Relaxed structures from a DFT study of these cases:
- an N vacancy with added 2 H near the interface of Si3N4 on Si(001)
- an N vacancy near the interface of Si3N4 on Si(001)

They can include metastable forms and reference structures, such as a clean host or a free molecule. Learned potentials proposed many of the starting structures, and made any amorphous part.

A periodic cell (H20N71Si163, net moment 1 μB), relaxed in HSE06:
254
Lattice="11.5491 0 0 0 11.5491 0 0.5542 0.4135 28.1478" pbc="T T T"
N 6.849 3.52 0.034
Si 6.544 8.933 0.038
N 11.394 4.992 0.101
N 6.536 10.62 0.124
H 0.069 5.969 0.237
N 4.027 3.927 0.469
N 4.144 0.214 0.577
Si 9.695 0.438 0.802
Si 9.913 4.537 0.985
Si 9.7 8.454 0.974
Si 2.472 3.451 1.144
Si 5.628 3.792 1.216
Si 2.538 11.512 1.241
Si 2.815 7.719 1.35
Si 5.632 11.402 1.413
Si 5.206 7.826 1.564
Si 9.957 2.354 2.217
Si 2.123 5.655 2.347
Si 9.767 6.377 2.375
Si 5.882 5.799 2.513
Si 9.624 10.195 2.486
Si 5.984 1.909 2.575
Si 2.167 9.635 2.588
Si 2.263 1.801 2.706
Si 5.713 9.674 2.937
Si 8.03 2.159 3.722
Si 0.185 6.056 3.701
Si 0.198 2.149 3.784
Si 7.872 6.047 3.774
Si 0.099 9.884 3.767
Si 3.964 5.772 3.89
Si 7.822 9.848 3.958
Si 4.143 1.934 4.056
Si 3.84 9.739 4.23
Si 0.189 4.11 5.106
Si 7.933 4.077 5.116
Si 0.174 7.928 5.14
Si 0.17 0.229 5.187
Si 7.897 0.274 5.223
Si 7.858 7.886 5.242
Si 4.052 3.931 5.304
Si 3.955 7.702 5.32
Si 4.008 0.131 5.495
Si 9.837 4.061 6.509
Si 9.818 0.19 6.591
Si 2.069 4.038 6.564
Si 6.028 4.04 6.562
Si 5.938 7.847 6.601
Si 2.028 7.854 6.615
Si 9.818 7.866 6.55
Si 2.016 0.214 6.685
Si 6.017 0.2 6.678
Si 9.827 2.158 7.91
Si 9.831 5.952 7.925
Si 9.822 9.785 7.938
Si 2.049 2.162 7.986
Si 5.989 2.156 7.979
Si 2.069 5.94 7.961
Si 5.985 5.942 7.961
Si 2.078 9.781 7.969
Si 5.982 9.774 7.966
Si 4.022 2.166 9.293
Si 7.927 2.161 9.307
Si 11.698 2.163 9.348
Si 11.724 5.943 9.334
Si 4.027 5.971 9.288
Si 7.915 5.958 9.303
Si 4.032 9.795 9.298
Si 7.902 9.774 9.318
Si 11.729 9.765 9.345
Si 4.035 0.201 10.598
Si 7.915 0.206 10.606
Si 11.732 0.192 10.629
Si 4.022 4.08 10.68
Si 7.905 4.072 10.703
Si 11.732 4.073 10.739
Si 11.745 7.838 10.732
Si 4.04 7.872 10.69
Si 7.915 7.854 10.693
Si 5.972 0.239 11.922
Si 2.121 0.226 11.96
Si 5.947 4.086 12.036
Si 5.981 7.851 12.045
Si 9.822 11.702 11.98
Si 2.132 4.098 12.089
Si 9.814 4.086 12.087
Si 9.814 7.843 12.088
Si 2.135 7.858 12.104
Si 6.06 9.866 13.246
Si 5.908 2.134 13.33
Si 9.84 2.085 13.292
Si 2.099 9.876 13.328
Si 2.167 2.127 13.356
Si 9.847 9.801 13.381
Si 5.936 5.951 13.496
Si 9.79 5.968 13.534
Si 2.159 5.961 13.574
Si 4.12 9.98 14.494
Si 7.885 2.015 14.552
Si 11.767 2.077 14.63
Si 7.914 9.769 14.705
Si 4.038 2.205 14.802
Si 11.759 9.864 14.763
Si 7.83 5.867 14.902
Si 11.733 6.007 14.895
Si 4.097 5.982 15.024
Si 11.675 3.929 16.038
Si 4.14 8.225 15.957
Si 7.96 11.741 15.992
Si 4.138 11.752 16.019
Si 11.751 0.269 16.117
Si 7.871 3.755 16.07
Si 7.786 7.878 16.147
Si 11.84 7.996 16.216
Si 4.071 3.953 16.473
H 9.628 9.81 17.167
Si 9.803 3.189 17.281
Si 9.759 8.314 17.301
Si 2.22 11.62 17.346
Si 9.784 0.721 17.402
Si 2.35 8.582 17.384
Si 6.087 11.691 17.376
Si 1.9 3.77 17.5
Si 5.909 8.526 17.464
Si 6.171 3.232 17.644
N 2.105 10.12 18.249
N 6.098 10.126 18.172
H 2.456 1.16 18.335
N 6.257 1.559 18.448
N 2.745 7.345 18.539
N 5.626 7.363 18.728
H 6.373 6.685 18.837
H 0.381 0.871 18.897
N 9.765 4.018 18.863
H 11.572 7.181 18.904
H 6.832 10.069 18.889
N 6.632 4.321 18.964
N 1.306 4.533 18.994
Si 4.164 6.802 19.41
N 3.999 5.071 19.451
N 11.078 9.896 19.511
Si 1.343 7.296 19.556
Si 9.804 8.667 19.612
Si 9.824 11.119 19.581
Si 8.207 4.052 19.692
Si 11.29 4.174 19.743
Si 1.218 10.129 19.78
N 8.642 9.948 20.073
Si 6.387 1.678 20.217
Si 5.348 4.269 20.2
Si 2.457 4.896 20.291
Si 11.888 1.104 20.371
N 1.636 8.709 20.532
N 7.787 2.617 20.643
N 11.874 2.776 20.609
N 5.072 2.675 20.709
N 10.322 0.569 20.855
N 1.731 6.325 20.859
H 3.973 10.242 20.893
N 1.512 11.468 20.902
N 9.295 7.714 20.995
N 8.379 5.035 21.107
H 6.08 8.628 21.079
H 9.716 1.328 21.164
N 4.145 7.145 21.186
N 10.948 5.016 21.256
N 5.973 0.536 21.502
Si 2.572 7.722 21.538
H 6.499 5.757 21.607
Si 8.314 9.148 21.603
N 5.763 5.068 21.674
Si 9.602 6.116 21.695
N 3.068 4.34 21.819
N 6.589 9.178 21.767
N 3.969 10.379 21.903
Si 11.206 3.458 22.035
Si 8.247 3.592 22.026
Si 4.863 1.758 22.163
Si 4.266 5.676 22.214
Si 5.684 10.549 22.303
Si 2.628 11.437 22.276
N 3.153 1.539 22.381
N 9.734 2.796 22.424
H 11.579 8.723 22.478
Si 2.488 3.07 22.84
H 10.976 11.501 22.828
N 11.296 7.939 23.052
N 2.401 8.073 23.126
N 0.796 2.999 23.191
N 8.948 9.508 23.225
N 9.283 6.389 23.429
N 7.946 3.796 23.741
N 5.421 2.004 23.819
Si 9.807 8.063 23.83
N 10.871 11.487 23.842
N 8.204 0.926 23.874
Si 9.065 2.408 23.939
N 4.205 5.918 23.917
Si 1.096 7.409 23.937
N 2.087 10.819 23.851
N 6.039 10.798 24.012
N 1.353 5.767 24.095
Si 9.208 11.053 24.186
H 4.415 7.907 24.263
Si 2.65 9.228 24.344
N 3.055 3.497 24.379
Si 6.568 0.856 24.453
H 0.594 5.256 24.533
Si 8.378 5.312 24.496
Si 2.816 5.174 24.748
N 4.283 8.804 24.718
Si 11.968 2.724 24.831
Si 0.777 11.517 24.796
N 7.028 6.281 24.9
Si 5.479 5.616 25.022
N 10.262 2.505 25.081
Si 4.445 2.765 25.07
N 1.382 8.409 25.335
Si 5.546 9.749 25.301
N 1.27 1.468 25.54
N 10.081 8.384 25.555
N 5.211 4.115 25.788
N 11.941 4.067 25.893
N 8.779 10.812 25.859
N 9.109 4.877 26.024
N 6.559 0.989 26.194
N 11.877 10.693 26.169
N 3.907 1.701 26.315
Si 10.303 3.716 26.259
N 6.966 8.817 26.294
Si 11.643 9.019 26.269
Si 8.802 9.204 26.359
N 2.8 5.315 26.488
Si 6.751 7.053 26.454
N 4.744 10.555 26.539
N 5.177 6.49 26.569
Si 2.291 1.695 26.944
Si 5.024 0.612 27.007
H 4.026 10.018 27.003
Si 7.985 11.916 27.036
Si 4.424 5.037 27.07
Si 1.407 4.548 27.158
H 10.259 3.242 27.644
Si 8.571 5.072 27.69
N 7.771 6.568 27.703
Si 11.984 11.053 27.842
N 9.021 1.304 27.902
N 2.053 3.162 27.94
N 11.587 9.227 28.037
N 2.02 11.869 28.008
H 7.739 2.967 28.126
H 8.364 7.302 28.077
H 2.991 8.321 28.068
N 8.826 8.982 28.068

A periodic cell (H20N71Si163, charge -1), relaxed in HSE06:
254
Lattice="11.5491 0 0 0 11.5491 0 0.5542 0.4135 28.1478" pbc="T T T"
N 6.85 3.521 0.033
Si 6.542 8.932 0.03
N 11.394 4.993 0.096
N 6.537 10.619 0.122
H 0.073 5.969 0.233
N 4.027 3.928 0.463
N 4.144 0.216 0.574
Si 9.694 0.439 0.798
Si 9.912 4.54 0.979
Si 9.698 8.456 0.968
Si 2.471 3.453 1.138
Si 5.627 3.794 1.211
Si 2.538 11.515 1.238
Si 2.816 7.723 1.351
Si 5.633 11.403 1.408
Si 5.206 7.829 1.561
Si 9.956 2.358 2.213
Si 2.123 5.658 2.346
Si 9.767 6.38 2.372
Si 5.881 5.802 2.511
Si 9.624 10.197 2.482
Si 5.983 1.912 2.572
Si 2.167 9.64 2.588
Si 2.263 1.805 2.703
Si 5.714 9.678 2.935
Si 8.029 2.165 3.72
Si 0.185 6.061 3.701
Si 0.197 2.156 3.781
Si 7.872 6.052 3.773
Si 0.099 9.889 3.766
Si 3.964 5.778 3.89
Si 7.823 9.854 3.958
Si 4.142 1.941 4.054
Si 3.842 9.745 4.229
Si 0.189 4.116 5.108
Si 7.933 4.083 5.117
Si 0.175 7.934 5.141
Si 0.17 0.236 5.186
Si 7.897 0.281 5.223
Si 7.858 7.891 5.243
Si 4.053 3.937 5.306
Si 3.956 7.709 5.322
Si 4.007 0.138 5.493
Si 9.837 4.069 6.513
Si 9.82 0.199 6.59
Si 2.069 4.046 6.567
Si 6.029 4.048 6.566
Si 2.029 7.862 6.617
Si 5.939 7.855 6.604
Si 9.819 7.873 6.552
Si 2.016 0.222 6.685
Si 6.017 0.209 6.678
Si 9.828 2.165 7.913
Si 9.832 5.96 7.93
Si 9.825 9.795 7.938
Si 2.05 2.169 7.99
Si 5.99 2.163 7.982
Si 2.07 5.948 7.966
Si 5.986 5.951 7.967
Si 2.079 9.791 7.972
Si 5.983 9.785 7.966
Si 4.022 2.175 9.298
Si 7.928 2.17 9.312
Si 4.028 5.98 9.294
Si 7.917 5.971 9.311
Si 11.725 5.952 9.341
Si 4.033 9.806 9.301
Si 7.905 9.79 9.317
Si 11.729 9.775 9.349
Si 11.699 2.171 9.353
Si 4.034 0.21 10.605
Si 7.916 0.216 10.615
Si 11.733 0.201 10.636
Si 4.023 4.088 10.686
Si 7.908 4.081 10.708
Si 11.736 4.08 10.747
Si 11.748 7.849 10.738
Si 4.041 7.885 10.694
Si 7.918 7.876 10.694
Si 5.972 0.253 11.933
Si 2.12 0.237 11.97
Si 5.951 4.096 12.04
Si 5.986 7.867 12.045
Si 9.824 11.716 11.991
Si 2.134 4.105 12.1
Si 9.816 4.094 12.093
Si 2.138 7.867 12.112
Si 9.815 7.861 12.093
Si 5.904 2.147 13.343
Si 9.85 2.096 13.307
Si 2.099 9.886 13.338
Si 6.055 9.879 13.258
Si 2.165 2.135 13.372
Si 9.86 9.816 13.397
Si 5.935 5.967 13.491
Si 9.791 5.983 13.531
Si 2.167 5.972 13.581
Si 4.114 9.994 14.514
Si 7.887 2.029 14.557
Si 11.77 2.108 14.658
Si 7.917 9.781 14.709
Si 4.036 2.228 14.818
Si 11.771 9.894 14.791
Si 7.829 5.87 14.895
Si 11.728 6.007 14.887
Si 4.111 5.966 15.031
Si 4.135 8.213 15.947
Si 4.132 11.775 16.032
Si 7.973 11.753 15.998
Si 7.873 3.766 16.081
Si 11.747 3.963 16.066
Si 7.783 7.881 16.142
Si 11.794 0.308 16.159
Si 11.839 7.99 16.2
Si 3.982 3.96 16.502
H 9.633 9.809 17.166
Si 9.834 3.221 17.262
Si 9.76 8.312 17.291
Si 9.8 0.749 17.402
Si 2.343 8.546 17.377
Si 2.248 11.619 17.42
Si 6.089 11.697 17.37
Si 5.901 8.526 17.456
Si 6.14 3.248 17.627
Si 1.865 3.479 17.591
N 2.097 10.069 18.239
N 6.096 10.127 18.163
N 6.253 1.561 18.444
H 2.568 0.985 18.532
N 2.74 7.325 18.544
N 5.623 7.363 18.724
H 6.362 6.671 18.811
H 0.392 0.853 18.885
N 9.77 4.026 18.862
H 11.557 7.181 18.916
H 6.833 10.068 18.876
N 6.631 4.322 18.962
N 1.291 4.568 18.993
Si 4.161 6.794 19.405
N 4.003 5.068 19.462
N 11.074 9.89 19.507
Si 1.336 7.26 19.557
Si 9.805 8.662 19.603
Si 9.827 11.119 19.57
Si 8.21 4.05 19.678
Si 11.305 4.181 19.737
Si 1.218 10.105 19.769
N 8.642 9.945 20.067
Si 6.387 1.678 20.204
Si 5.351 4.268 20.197
Si 2.444 4.887 20.274
Si 11.894 1.096 20.355
N 1.62 8.689 20.534
N 7.788 2.613 20.636
N 11.869 2.766 20.607
N 5.076 2.674 20.71
N 10.327 0.559 20.854
N 1.734 6.315 20.877
H 3.965 10.215 20.896
N 1.509 11.449 20.899
N 9.298 7.712 20.994
H 9.724 1.324 21.147
N 8.375 5.032 21.101
H 6.078 8.618 21.082
N 4.148 7.144 21.185
N 10.945 5.01 21.264
N 5.974 0.533 21.498
Si 2.57 7.714 21.532
H 6.493 5.756 21.609
Si 8.315 9.146 21.591
N 5.763 5.06 21.681
Si 9.601 6.108 21.687
N 3.064 4.331 21.814
N 6.589 9.174 21.765
N 3.969 10.373 21.904
Si 11.203 3.449 22.026
Si 8.246 3.588 22.014
Si 4.861 1.755 22.153
Si 4.258 5.667 22.201
Si 5.685 10.548 22.293
Si 2.625 11.431 22.265
N 3.152 1.531 22.378
N 9.73 2.79 22.422
H 11.578 8.693 22.437
Si 2.484 3.065 22.829
H 10.972 11.506 22.822
N 11.297 7.941 23.053
N 2.403 8.072 23.124
N 0.792 2.994 23.189
N 8.945 9.508 23.221
N 9.278 6.389 23.424
N 7.943 3.794 23.735
N 5.418 2 23.815
Si 9.805 8.062 23.82
N 2.088 10.818 23.85
N 10.869 11.488 23.838
N 8.202 0.924 23.874
Si 9.062 2.408 23.931
N 4.199 5.914 23.91
Si 1.096 7.408 23.931
N 6.037 10.796 24.007
N 1.35 5.766 24.094
Si 9.206 11.051 24.178
H 4.412 7.907 24.259
Si 2.648 9.227 24.337
Si 6.565 0.854 24.446
N 3.049 3.49 24.375
H 0.585 5.253 24.516
Si 8.375 5.311 24.485
Si 2.812 5.169 24.738
N 4.28 8.802 24.718
Si 11.964 2.721 24.825
Si 0.775 11.514 24.789
N 7.023 6.277 24.895
Si 5.474 5.613 25.012
N 10.257 2.502 25.079
Si 4.441 2.763 25.061
N 1.383 8.406 25.333
Si 5.543 9.75 25.294
N 1.264 1.466 25.54
N 10.08 8.381 25.55
N 5.209 4.112 25.782
N 11.937 4.062 25.891
N 8.78 10.81 25.856
N 9.106 4.878 26.019
N 6.558 0.987 26.19
N 11.876 10.691 26.163
N 3.905 1.7 26.312
Si 10.298 3.714 26.252
N 6.964 8.815 26.291
Si 11.642 9.017 26.262
Si 6.747 7.05 26.446
Si 8.802 9.202 26.353
N 2.798 5.31 26.482
N 4.746 10.553 26.539
N 5.173 6.488 26.563
Si 2.288 1.694 26.939
Si 5.024 0.611 27.002
H 4.024 10.018 26.999
Si 7.984 11.915 27.03
Si 4.422 5.034 27.062
Si 1.405 4.546 27.152
H 10.25 3.245 27.64
Si 8.57 5.073 27.682
N 7.766 6.567 27.698
Si 11.982 11.053 27.835
N 9.018 1.302 27.9
N 2.051 3.162 27.937
N 11.585 9.227 28.032
N 2.019 11.869 28.005
H 7.74 2.968 28.125
H 8.36 7.302 28.069
H 2.99 8.325 28.07
N 8.825 8.98 28.063
